Relaxed surfaces of Pd4AlZn3 (P4/mmm)

Miller indices refer to the conventional cell with roughly a = 4.1 Å, c = 6.5 Å. A slab's termination, or an adsorbate's site, needn't be the most stable one. Unless it was free, the lattice is the bulk crystal's, which may come from another functional.

A (112) slab (4 Al, 16 Pd and 12 Zn atoms), relaxed in r2SCAN:
32
Lattice="5.7538 0 0 0 8.8753 0 0 0 20.8851" pbc="T T F"
Zn 0 2.952 7.042
Zn 0 7.404 7.023
Zn 2.877 2.948 7.056
Al 2.877 7.413 7.141
Pd 1.443 0.719 7.275
Pd 4.311 0.719 7.275
Pd 1.439 5.211 7.294
Pd 4.315 5.211 7.294
Pd 1.446 3.051 9.328
Pd 4.308 3.051 9.328
Pd 1.425 7.438 9.332
Pd 4.329 7.438 9.332
Zn 0 0.815 9.395
Zn 2.877 0.798 9.381
Al 0 5.25 9.382
Zn 2.877 5.26 9.413
Zn 0 3.165 11.472
Al 2.877 3.175 11.504
Zn 0 7.628 11.505
Zn 2.877 7.611 11.49
Pd 1.452 0.987 11.554
Pd 4.302 0.987 11.554
Pd 1.431 5.374 11.558
Pd 4.323 5.374 11.558
Pd 1.438 3.214 13.591
Pd 4.316 3.214 13.591
Pd 1.434 7.707 13.61
Pd 4.32 7.707 13.61
Al 0 1.012 13.745
Zn 0 5.477 13.829
Zn 2.877 5.473 13.844
Zn 2.877 1.022 13.862

A (112) slab with C added as an adsorbate (8 Al, 1 C, 32 Pd and 24 Zn atoms), relaxed in r2SCAN with the first 32 atoms held:
65
Lattice="5.7538 8.8753 0 -5.7538 8.8753 0 0 0 20.8851" pbc="T T F"
Zn 0 2.952 5.792
Zn 0 7.404 5.773
Zn -2.877 11.824 5.806
Zn 0 11.827 5.792
Zn 2.877 11.824 5.806
Zn 0 16.279 5.773
Al -2.877 7.413 5.891
Al 2.877 7.413 5.891
Pd -1.439 5.211 6.044
Pd 1.439 5.211 6.044
Pd -4.311 9.594 6.025
Pd -1.443 9.594 6.025
Pd 1.443 9.594 6.025
Pd 4.311 9.594 6.025
Pd -1.439 14.087 6.044
Pd 1.439 14.087 6.044
Zn 0 0.815 8.145
Pd -1.446 3.051 8.078
Pd 1.446 3.051 8.078
Al 0 5.25 8.132
Pd -4.329 7.438 8.082
Pd -1.425 7.438 8.082
Pd 1.425 7.438 8.082
Pd 4.329 7.438 8.082
Zn -2.877 9.673 8.131
Zn 0 9.69 8.145
Zn 2.877 9.673 8.131
Pd -1.446 11.927 8.078
Pd 1.446 11.927 8.078
Al 0 14.126 8.132
Zn -2.877 5.26 8.163
Zn 2.877 5.26 8.163
Zn -0.009 3.176 10.204
Zn -2.882 7.647 10.24
Zn 2.894 7.619 10.221
Zn 0.006 12.027 10.239
Al 2.895 12.055 10.233
Zn -0.008 16.51 10.236
Pd -1.431 5.423 10.311
Pd 1.428 5.396 10.312
Zn -0.008 7.667 10.273
Pd -4.306 9.87 10.315
Pd 1.465 9.864 10.285
Pd 4.31 9.867 10.264
Al -2.892 12.039 10.251
Pd -1.435 14.22 10.308
Pd 1.435 14.26 10.314
Pd -1.464 9.884 10.377
Pd -1.432 3.256 12.319
Pd 1.392 3.3 12.323
Pd -4.365 7.607 12.341
Pd 1.49 7.645 12.341
Pd 4.324 7.649 12.341
Pd -1.486 12.031 12.35
Pd 1.497 12.134 12.321
Pd -1.479 7.746 12.388
Al -0.099 1.005 12.47
Zn 2.903 5.434 12.594
Zn -2.848 5.49 12.589
Zn -0.032 5.522 12.57
Al 0.39 9.884 12.593
Zn 2.983 9.891 12.602
Zn -0.033 14.285 12.562
C -1.487 9.877 12.803
Zn -3.377 9.898 12.948

A (112) slab (8 Al, 32 Pd and 24 Zn atoms), relaxed in r2SCAN with the first 32 atoms held:
64
Lattice="5.7538 8.8753 0 -5.7538 8.8753 0 0 0 20.8851" pbc="T T F"
Zn 0 2.952 5.792
Zn 0 7.404 5.773
Zn -2.877 11.824 5.806
Zn 0 11.827 5.792
Zn 2.877 11.824 5.806
Zn 0 16.279 5.773
Al -2.877 7.413 5.891
Al 2.877 7.413 5.891
Pd -1.439 5.211 6.044
Pd 1.439 5.211 6.044
Pd -4.311 9.594 6.025
Pd -1.443 9.594 6.025
Pd 1.443 9.594 6.025
Pd 4.311 9.594 6.025
Pd -1.439 14.087 6.044
Pd 1.439 14.087 6.044
Zn 0 0.815 8.145
Pd -1.446 3.051 8.078
Pd 1.446 3.051 8.078
Al 0 5.25 8.132
Pd -4.329 7.438 8.082
Pd -1.425 7.438 8.082
Pd 1.425 7.438 8.082
Pd 4.329 7.438 8.082
Zn -2.877 9.673 8.131
Zn 0 9.69 8.145
Zn 2.877 9.673 8.131
Pd -1.446 11.927 8.078
Pd 1.446 11.927 8.078
Al 0 14.126 8.132
Zn -2.877 5.26 8.163
Zn 2.877 5.26 8.163
Zn 0.001 3.184 10.218
Zn -2.876 7.629 10.236
Zn 0.001 7.644 10.25
Zn 2.878 7.629 10.236
Al -2.876 12.067 10.246
Zn 0.001 12.059 10.217
Al 2.878 12.067 10.247
Pd -1.431 5.395 10.309
Pd 1.433 5.395 10.309
Pd -4.301 9.882 10.307
Pd -1.452 9.881 10.305
Pd 1.452 9.881 10.306
Pd 4.303 9.881 10.305
Pd -1.431 14.27 10.309
Pd 1.432 14.271 10.309
Zn 0.001 16.52 10.25
Pd -1.437 3.246 12.336
Pd 1.442 3.245 12.335
Pd -1.437 12.122 12.335
Pd 1.441 12.123 12.335
Pd -4.318 7.744 12.354
Pd -1.431 7.741 12.353
Pd 1.435 7.741 12.354
Pd 4.322 7.742 12.354
Al 0.001 1.049 12.495
Al 0.001 9.924 12.495
Zn -2.876 5.508 12.593
Zn 0.002 5.509 12.577
Zn 2.879 5.507 12.593
Zn -2.875 9.932 12.61
Zn 2.878 9.933 12.61
Zn 0.002 14.387 12.577

A (112) slab with CH3 added as an adsorbate (8 Al, 1 C, 3 H, 32 Pd and 24 Zn atoms), relaxed in r2SCAN with the first 32 atoms held:
68
Lattice="5.7538 8.8753 0 -5.7538 8.8753 0 0 0 20.8851" pbc="T T F"
Zn 0 2.952 5.792
Zn 0 7.404 5.773
Zn -2.877 11.824 5.806
Zn 0 11.827 5.792
Zn 2.877 11.824 5.806
Zn 0 16.279 5.773
Al -2.877 7.413 5.891
Al 2.877 7.413 5.891
Pd -1.439 5.211 6.044
Pd 1.439 5.211 6.044
Pd -4.311 9.594 6.025
Pd -1.443 9.594 6.025
Pd 1.443 9.594 6.025
Pd 4.311 9.594 6.025
Pd -1.439 14.087 6.044
Pd 1.439 14.087 6.044
Zn 0 0.815 8.145
Pd -1.446 3.051 8.078
Pd 1.446 3.051 8.078
Al 0 5.25 8.132
Pd -4.329 7.438 8.082
Pd -1.425 7.438 8.082
Pd 1.425 7.438 8.082
Pd 4.329 7.438 8.082
Zn -2.877 9.673 8.131
Zn 0 9.69 8.145
Zn 2.877 9.673 8.131
Pd -1.446 11.927 8.078
Pd 1.446 11.927 8.078
Al 0 14.126 8.132
Zn -2.877 5.26 8.163
Zn 2.877 5.26 8.163
Zn 0 3.18 10.217
Zn -2.879 7.634 10.222
Zn 0 7.641 10.242
Zn 2.879 7.634 10.222
Al -2.876 12.053 10.234
Zn 0 12.052 10.211
Al 2.876 12.053 10.233
Zn 0 16.517 10.244
Pd -1.434 5.401 10.295
Pd 1.434 5.401 10.295
Pd -1.445 9.873 10.287
Pd 1.446 9.873 10.288
Pd -1.434 14.255 10.297
Pd 1.434 14.255 10.297
Pd -4.326 9.881 10.388
Pd 4.326 9.881 10.387
Pd -1.46 3.263 12.305
Pd 1.46 3.262 12.305
Pd -4.306 7.689 12.326
Pd -1.432 7.726 12.343
Pd 1.432 7.726 12.343
Pd 4.306 7.689 12.325
Pd -1.434 12.108 12.328
Pd 1.434 12.108 12.328
Al 0 9.91 12.5
Zn -2.877 5.49 12.589
Zn 0 5.512 12.55
Zn 2.878 5.489 12.589
Zn -2.842 9.916 12.568
Zn 2.843 9.916 12.567
Zn 0 14.351 12.562
Al -0.002 1.019 12.777
C 0.011 1.072 14.78
H 0.126 2.094 15.149
H -4.918 9.349 15.175
H 4.833 9.544 15.182

A (112) slab with CH3 added as an adsorbate (8 Al, 1 C, 3 H, 32 Pd and 24 Zn atoms), relaxed in r2SCAN with the first 32 atoms held:
68
Lattice="5.7538 8.8753 0 -5.7538 8.8753 0 0 0 20.8851" pbc="T T F"
Zn 0 2.952 5.792
Zn 0 7.404 5.773
Zn -2.877 11.824 5.806
Zn 0 11.827 5.792
Zn 2.877 11.824 5.806
Zn 0 16.279 5.773
Al -2.877 7.413 5.891
Al 2.877 7.413 5.891
Pd -1.439 5.211 6.044
Pd 1.439 5.211 6.044
Pd -4.311 9.594 6.025
Pd -1.443 9.594 6.025
Pd 1.443 9.594 6.025
Pd 4.311 9.594 6.025
Pd -1.439 14.087 6.044
Pd 1.439 14.087 6.044
Zn 0 0.815 8.145
Pd -1.446 3.051 8.078
Pd 1.446 3.051 8.078
Al 0 5.25 8.132
Pd -4.329 7.438 8.082
Pd -1.425 7.438 8.082
Pd 1.425 7.438 8.082
Pd 4.329 7.438 8.082
Zn -2.877 9.673 8.131
Zn 0 9.69 8.145
Zn 2.877 9.673 8.131
Pd -1.446 11.927 8.078
Pd 1.446 11.927 8.078
Al 0 14.126 8.132
Zn -2.877 5.26 8.163
Zn 2.877 5.26 8.163
Zn -0.005 3.194 10.214
Zn -2.877 7.65 10.232
Al -2.877 12.087 10.248
Zn 0.005 12.069 10.214
Al 2.877 12.078 10.244
Pd -1.438 5.412 10.289
Pd 1.438 5.409 10.316
Zn 2.877 7.633 10.261
Zn 0.024 7.656 10.279
Pd -4.298 9.903 10.295
Pd -1.455 9.902 10.295
Pd 1.455 9.879 10.309
Pd 4.299 9.879 10.309
Pd -1.438 14.285 10.316
Pd 1.438 14.288 10.288
Zn -0.024 16.532 10.28
Pd -1.438 3.299 12.332
Pd 1.44 3.299 12.325
Pd -1.44 12.175 12.325
Pd 1.438 12.175 12.332
Pd -4.315 7.788 12.354
Pd -1.439 7.787 12.354
Pd 1.445 7.831 12.431
Pd 4.308 7.831 12.432
Al 0.024 1.108 12.477
Zn -0.04 5.553 12.529
Al -0.024 9.983 12.477
Zn 0.04 14.429 12.529
Zn 2.877 5.549 12.6
Zn -2.877 5.555 12.591
Zn -2.876 9.99 12.6
Zn 2.876 10.038 12.575
C 2.878 6.938 14.304
H 1.992 7.457 14.682
H 3.764 7.457 14.683
H 2.878 5.948 14.779
